Relaxed crystal structures

GeTe2 (P-3m1), relaxed in r2SCAN+rVV10:
{"group": "P-3m1", "cell": {"a": 4.146, "c": 5.468}, "sites": [["Ge", "1a", 0, 0, 0], ["Te", "2d", "1/3", "2/3", 0.2973]]}

Pd4AgTe (P21/m), relaxed in r2SCAN+rVV10:
{"group": "P2_1/m", "cell": {"a": 4.93, "b": 4.642, "c": 8.789, "beta": 94.15}, "sites": [["Pd", "2e", 0.0371, 0.25, 0.0919], ["Pd", "2e", 0.1207, 0.25, 0.7487], ["Pd", "2e", 0.5504, 0.25, 0.2578], ["Pd", "2e", 0.5944, 0.25, 0.5725], ["Ag", "2e", 0.0724, 0.25, 0.4182], ["Te", "2e", 0.6447, 0.25, 0.8671]]}
